Relaxed point defects in Sc2IrNi9 (P-6m2)

Each is one defect in a periodic cell, named by the atoms that it adds and removes. Nearby atoms may have rearranged, and its site needn't be the most stable one. Unless it was free, the lattice is the bulk crystal's, which may come from another functional.

One interstitial He atom (HeIr4Ni36Sc8, net moment 16.6 μB), relaxed in r2SCAN with the lattice free:
49
Lattice="4.7466 -0.0005 8.0194 4.7466 0.0005 -8.0194 -4.7466 8.2208 -0.0005" pbc="T T T"
Sc 2.374 4.118 -7.99
He 4.747 0.007 -6.534
Ni 3.511 2.133 -5.937
Ni 1.218 6.094 -5.932
Ni 2.393 1.374 -3.995
Ni 4.747 2.738 -3.983
Sc 2.375 4.119 -4.028
Ni 0 5.501 -3.976
Ni 2.354 6.86 -3.992
Sc 4.747 0.008 -3.768
Ni 1.202 2.068 -2.058
Ni 3.561 6.157 -2.059
Ni 2.387 0.016 -2.042
Ni 7.107 0.016 -2.042
Ni 3.549 2.057 -2.017
Ni 5.944 2.057 -2.017
Ni 0 4.127 -2.021
Ni 4.747 4.129 -2.034
Ni -1.179 6.166 -2.007
Ni 1.179 6.166 -2.007
Ni 2.335 1.359 0.023
Ni 7.158 1.359 0.023
Ir 0 2.716 0.021
Ir 4.747 2.76 0.022
Sc 2.372 4.117 0.03
Ni 0 5.483 0.026
Ni 4.747 5.524 0.019
Ir -2.407 6.868 0.027
Ir 2.407 6.868 0.027
Sc 4.747 0.011 0.054
Ni 2.458 0.016 2.083
Ni 7.035 0.016 2.083
Ni 1.236 2.132 2.083
Ni 3.558 2.06 2.068
Ni 5.935 2.06 2.068
Ni 0 4.135 2.063
Ni 4.747 4.121 2.074
Ni 3.528 6.093 2.087
Ni -1.17 6.164 2.065
Ni 1.17 6.164 2.065
Sc 4.747 0.006 3.907
Ni 2.354 1.374 4.025
Ni 4.747 2.758 4.024
Sc 2.372 4.118 3.991
Ni 0 5.479 4.02
Ni 2.393 6.859 4.028
Ni 3.544 2.067 5.961
Ni 1.185 6.157 5.96
Sc 4.747 0.005 7.488
